Relaxed surfaces of C5Ta8Nb2Hg4 (R-3m)

Miller indices refer to the conventional cell with roughly a = 3.1 Å, c = 107.2 Å. A slab's termination, or an adsorbate's site, needn't be the most stable one. Unless it was free, the lattice is the bulk crystal's, which may come from another functional.

A (0001) slab (5 C, 4 Hg, 2 Nb and 8 Ta atoms), relaxed in r2SCAN:
19
Lattice="3.1269 0 0 -1.5635 2.708 0 0 0 47.6371" pbc="T T F"
Hg 0 0 7.373
Hg 0 0 10.328
Nb 0 1.805 12.732
C 1.563 0.903 13.962
Ta 0 0 15.186
Ta 0 1.805 17.646
C 1.563 0.903 18.888
Ta 0 0 20.133
Ta 0 1.805 22.572
C 1.563 0.903 23.819
Ta 0 0 25.065
Ta 0 1.805 27.504
C 1.563 0.903 28.749
Ta 0 0 29.991
Ta 0 1.805 32.451
C 1.563 0.903 33.676
Nb 0 0 34.906
Hg 0 1.805 37.309
Hg 0 1.805 40.264

A (1 0 -1 10) slab (20 C, 16 Hg, 8 Nb and 32 Ta atoms), relaxed in r2SCAN with the first 30 atoms held:
76
Lattice="3.1269 0 0 0 36.8121 0 0 0 25.2609" pbc="T T F"
Ta 0 27.486 10.645
Nb 0 19.865 10.71
Ta 1.563 0.894 10.853
Ta 1.563 30.069 10.923
Ta 0 3.499 11.125
Hg 1.563 14.524 11.13
C 1.563 21.282 11.283
C 0 31.5 11.492
C 1.563 4.906 11.701
Hg 1.563 11.663 11.854
Ta 0 22.689 11.858
Ta 1.563 25.293 12.131
Ta 1.563 32.931 12.061
Nb 0 6.323 12.273
Ta 0 35.514 12.339
Hg 1.563 8.87 12.56
C 0 26.721 12.701
C 1.563 0.131 12.908
Hg 0 17.982 13.049
Nb 1.563 20.529 13.336
Ta 1.563 28.15 13.27
Ta 0 1.558 13.478
Ta 0 30.733 13.548
Ta 1.563 4.163 13.751
Hg 0 15.188 13.755
C 0 21.946 13.908
C 1.563 32.164 14.117
C 0 5.57 14.326
Hg 0 12.327 14.479
Ta 1.563 23.353 14.484
Hg 0 16.816 7.577
C 0 25.524 7.62
C 1.563 35.723 7.826
Ta 1.563 26.757 8.012
Ta 0 0.138 8.221
Hg 0 13.895 8.232
Nb 1.563 19.255 8.286
C 0 20.676 8.541
Ta 0 29.399 8.457
Ta 1.563 2.768 8.666
C 1.563 30.847 8.747
C 0 4.211 8.949
Hg 0 10.89 9.011
Ta 1.563 21.975 9.283
Ta 0 24.639 9.444
Ta 0 32.182 9.471
Nb 1.563 5.53 9.61
Hg 0 8.069 9.731
Ta 1.563 34.832 9.653
C 1.563 26.039 10.055
C 0 36.248 10.265
Hg 1.563 17.258 10.439
Ta 0 25.975 14.734
Ta 0 33.609 14.661
Nb 1.563 7.024 14.937
Ta 1.563 36.191 14.928
Hg 0 9.601 15.182
C 1.563 27.411 15.311
C 0 0.798 15.521
Hg 1.563 18.808 15.907
Ta 0 28.841 15.86
Nb 0 21.337 15.998
Ta 1.563 2.207 16.059
Ta 1.563 31.467 16.139
Ta 0 4.844 16.326
Hg 1.563 15.968 16.596
C 1.563 22.68 16.67
C 0 32.821 16.848
Ta 0 24.149 16.975
C 1.563 6.141 17.08
Ta 1.563 26.571 17.249
Ta 1.563 34.297 17.172
Nb 0 7.565 17.341
Hg 1.563 12.943 17.38
Ta 0 36.696 17.44
Hg 1.563 10.012 18.053

A (10-17) slab (20 C, 16 Hg, 8 Nb and 32 Ta atoms), relaxed in r2SCAN:
76
Lattice="3.1269 0 0 -1.5635 35.6997 0 0 0 25.9488" pbc="T T F"
Ta 1.748 7.936 7.379
C 0.167 9.313 7.712
Ta 1.153 3.084 7.916
C 2.731 4.427 8.302
Hg 1.063 18.853 8.434
Nb 1.689 10.56 8.504
Hg 0.608 15.897 8.535
Hg 1.466 21.75 8.51
Ta -0.129 33.84 8.514
Hg 0.168 13.051 8.822
C 1.46 35.204 8.877
Ta 1.176 5.745 9.057
Ta 0.472 28.914 9.087
C -1.109 30.287 9.416
Ta 1.52 0.832 9.634
Nb -0.083 24.043 9.56
Ta 0.045 8.385 9.841
C 1.482 25.402 9.963
Ta 0.431 31.599 10.182
Ta 2.824 3.455 10.395
C 1.617 9.761 10.522
Ta -0.097 26.673 10.779
Ta 1.543 34.232 10.969
C 1.269 4.838 11.081
Nb 0.054 11.073 11.245
Hg -0.435 19.082 11.385
Hg 2.364 16.271 11.53
Hg -0.044 21.844 11.546
Ta -1.262 29.316 11.526
Hg 1.629 13.547 11.639
C -0.028 35.628 11.64
Ta 2.843 6.191 11.775
Nb 1.515 24.374 12.026
C 0.307 30.708 12.208
Ta -0.028 1.279 12.335
Ta 1.591 8.78 12.479
C -0.035 25.765 12.754
Ta -1.26 32.065 12.896
Ta 1.26 3.841 13.053
C 0.035 10.14 13.194
Ta 1.536 27.125 13.469
Ta 0.028 34.627 13.614
C 2.82 5.197 13.74
Nb 1.612 11.531 13.922
Ta 0.284 29.714 14.174
C 0.028 0.277 14.309
Hg 1.498 22.358 14.31
Ta 1.262 6.589 14.423
Hg 0.044 14.061 14.402
Hg 0.763 19.634 14.419
Hg 0.435 16.823 14.564
Nb -0.054 24.832 14.704
C -1.269 31.068 14.868
Ta 1.584 1.673 14.98
Ta 0.097 9.232 15.169
C 1.51 26.144 15.427
Ta 0.303 32.45 15.554
Ta 2.696 4.306 15.766
C 1.645 10.503 15.985
Ta -0.045 27.52 16.108
Ta -1.52 35.073 16.314
Nb 0.083 11.862 16.389
C 1.109 5.618 16.533
Ta 2.655 6.991 16.862
Ta -1.176 30.16 16.892
C 1.667 0.701 17.072
Hg -0.168 22.855 17.127
Ta 0.129 2.065 17.435
Hg 1.661 14.155 17.439
Hg -0.608 20.008 17.414
Nb 1.438 25.346 17.445
Hg 2.064 17.052 17.515
C 0.396 31.478 17.647
Ta -1.153 32.821 18.033
C -0.167 26.592 18.237
Ta 1.379 27.969 18.57

A (1 0 -1 10) slab (20 C, 16 Hg, 8 Nb and 32 Ta atoms), relaxed in r2SCAN with the first 30 atoms held:
76
Lattice="3.1269 0 0 0 36.8121 0 0 0 25.1937" pbc="T T F"
Ta 0 6.871 10.645
Ta 0 36.046 10.715
Ta 1.563 9.475 10.918
Hg 0 20.501 10.922
C 0 27.258 11.075
C 1.563 0.664 11.284
C 0 10.882 11.493
Hg 0 17.64 11.646
Ta 1.563 28.665 11.651
Ta 0 2.095 11.853
Ta 0 31.27 11.923
Ta 1.563 4.678 12.131
Nb 1.563 12.299 12.066
Hg 0 14.846 12.353
C 1.563 32.697 12.493
C 0 6.107 12.701
Hg 1.563 23.959 12.841
Nb 0 26.505 13.128
Ta 0 34.127 13.062
Ta 1.563 7.535 13.271
Ta 1.563 36.71 13.34
Ta 0 10.139 13.543
Hg 1.563 21.165 13.548
C 1.563 27.922 13.701
C 0 1.328 13.909
C 1.563 11.546 14.118
Hg 1.563 18.304 14.271
Ta 0 29.329 14.276
Ta 1.563 2.759 14.479
Ta 1.563 31.934 14.548
Hg 1.563 22.826 7.337
C 0 4.885 7.618
Ta 1.563 6.112 8.012
Hg 1.563 19.9 8.014
Ta 0 32.931 7.956
Nb 0 25.263 8.06
Ta 1.563 35.33 8.212
C 1.563 26.685 8.321
Ta 0 8.744 8.458
C 0 36.803 8.536
C 1.563 10.188 8.742
Hg 1.563 16.876 8.802
Ta 0 27.983 9.075
Ta 1.563 1.336 9.267
Ta 1.563 30.619 9.344
Ta 0 3.993 9.444
Nb 0 11.507 9.401
Hg 1.563 14.046 9.523
C 0 32.032 9.881
C 1.563 5.41 10.056
Hg 0 23.224 10.209
Nb 1.563 25.803 10.466
Ta 1.563 33.454 10.471
Ta 0 5.35 14.723
Nb 0 13.001 14.727
Hg 1.563 15.58 14.985
C 0 33.394 15.138
C 1.563 6.772 15.313
Hg 0 24.758 15.67
Ta 0 8.185 15.85
Nb 1.563 27.298 15.793
Ta 1.563 34.811 15.75
Ta 0 0.656 15.927
Ta 1.563 10.821 16.118
Hg 0 21.928 16.391
C 0 28.617 16.452
C 1.563 2.001 16.658
Ta 1.563 30.061 16.736
C 0 12.119 16.873
Ta 0 3.475 16.982
Nb 1.563 13.541 17.134
Ta 1.563 5.873 17.238
Hg 0 18.904 17.18
Ta 0 32.692 17.182
C 1.563 33.919 17.576
Hg 0 15.978 17.856

A (10-17) slab (20 C, 16 Hg, 8 Nb and 32 Ta atoms), relaxed in r2SCAN with the first 31 atoms held:
76
Lattice="3.1269 0 0 -1.5635 36.2433 0 0 0 25.3786" pbc="T T F"
Hg 0 23.121 10.69
Ta 0 1.858 10.788
C 0 31.861 10.976
C 0 10.648 11.065
Hg 0 20.283 11.193
Nb 1.563 25.639 11.161
Ta 1.563 4.414 11.252
Ta 1.563 33.246 11.648
Nb 1.563 12.02 11.739
Hg 0 17.377 11.707
C 0 27.012 11.835
C 0 5.799 11.924
Ta 0 35.802 12.112
Hg 0 14.539 12.209
Ta 1.563 28.373 12.51
Ta 1.563 7.181 12.596
C 0 0.944 12.783
Ta 0 30.951 12.971
Ta 0 9.759 13.056
Hg 1.563 23.593 13.357
Ta 1.563 2.33 13.454
C 1.563 32.333 13.643
C 1.563 11.12 13.732
Nb 0 26.111 13.827
Ta 0 4.886 13.919
Hg 1.563 20.755 13.859
Ta 0 33.718 14.314
Nb 0 12.492 14.405
Hg 1.563 17.849 14.374
C 1.563 27.484 14.501
C 1.563 6.271 14.59
C 0 0.103 7.632
Hg 1.564 22.806 7.792
Ta -0.001 30.026 7.911
Ta -0.004 8.75 7.987
Ta 1.564 1.31 8.112
C 1.563 31.411 8.222
C 1.56 10.122 8.303
Hg 1.564 19.848 8.268
Ta 0.002 3.889 8.738
Nb 0.001 25.199 8.666
Hg 1.562 16.79 8.814
Nb -0.002 11.396 9.035
Ta -0.001 32.683 9.012
C 1.565 26.551 9.067
C 1.566 5.287 9.152
Hg 1.561 13.927 9.338
Ta 1.563 35.329 9.389
Ta 0.001 27.862 9.823
Ta 0.003 6.646 9.868
C 1.563 0.452 10.097
Ta 1.564 30.466 10.351
Ta 1.563 9.263 10.452
Ta 0 0.049 14.753
Hg 1.564 15.07 14.849
Ta 0 28.872 15.119
Ta 0 7.662 15.224
C 1.564 1.432 15.438
Ta 1.564 10.274 15.746
Ta 1.562 31.498 15.709
Ta 0 2.814 16.068
Hg 0.001 24.205 16.229
C -0.001 32.877 16.408
C 0 11.588 16.497
Nb 1.565 26.735 16.53
Ta 1.563 5.409 16.557
Hg 0.001 21.343 16.754
Nb 1.563 12.953 16.875
Ta 1.563 34.291 16.872
Ta 1.563 0.416 17.298
C 0 6.685 17.338
Hg 0 18.298 17.299
C 0.002 28.007 17.266
Ta 1.563 8.078 17.647
Ta 1.565 29.383 17.575
Hg -0.001 15.343 17.748

A (10-14) slab (20 C, 16 Hg, 8 Nb and 32 Ta atoms), relaxed in r2SCAN with the first 30 atoms held:
76
Lattice="3.1269 0 0 0 35.8705 0 0 0 25.5204" pbc="T T F"
C 0 4.905 10.917
Hg 0 22.271 10.974
Ta 1.563 29.637 11.136
Nb 1.563 11.123 11.195
Hg 0 19.403 11.265
C 0 0 11.413
Hg 0 16.467 11.562
Nb 1.563 24.747 11.631
Ta 1.563 6.233 11.69
Hg 0 13.6 11.852
C 0 30.966 11.909
Ta 1.563 1.332 12.186
Ta 0 8.77 12.34
C 0 26.066 12.405
Ta 1.563 32.297 12.682
Ta 0 3.846 12.838
C 1.563 10.077 13.115
Ta 1.563 27.373 13.18
Ta 0 34.811 13.335
C 1.563 5.177 13.611
Hg 1.563 22.543 13.669
Ta 0 29.91 13.831
Nb 0 11.396 13.889
Hg 1.563 19.676 13.959
C 1.563 0.273 14.107
Hg 1.563 16.74 14.256
Nb 0 25.02 14.325
Ta 0 6.506 14.384
Hg 1.563 13.873 14.546
C 1.563 31.238 14.604
Ta 0 3.289 7.723
C 1.563 9.638 7.895
Ta 1.563 26.983 7.976
C 1.563 4.647 8.141
Hg 1.563 22.245 8.08
Ta 0 34.23 8.213
Hg 1.563 19.295 8.288
Nb 0 10.746 8.484
Hg 1.563 16.23 8.648
Ta 0 29.303 8.554
C 1.563 35.553 8.659
Hg 1.563 13.306 8.867
Nb 0 24.62 8.882
Ta 0 5.859 9.017
C 1.563 30.675 9.111
Ta 0 0.978 9.446
Ta 1.563 8.484 9.607
C 1.563 25.817 9.754
Ta 0 31.962 9.938
Ta 1.563 3.552 10.198
C 0 9.772 10.398
Ta 0 27.108 10.536
Ta 1.563 34.506 10.697
Ta 0 1.637 14.823
Ta 1.563 9.035 14.984
C 1.563 26.371 15.123
Ta 0 32.591 15.322
Ta 1.563 4.181 15.583
C 0 10.326 15.766
Ta 0 27.659 15.913
Ta 1.563 35.165 16.075
C 0 5.468 16.41
Ta 1.563 30.284 16.504
Nb 1.563 11.523 16.638
Hg 0 22.837 16.653
C 0 0.59 16.861
Hg 0 19.913 16.873
Ta 1.563 6.84 16.966
Nb 1.563 25.397 17.037
Hg 0 16.848 17.232
Ta 1.563 1.913 17.308
Hg 0 13.898 17.44
C 0 31.496 17.379
Ta 0 9.16 17.544
C 0 26.505 17.625
Ta 1.563 32.854 17.798
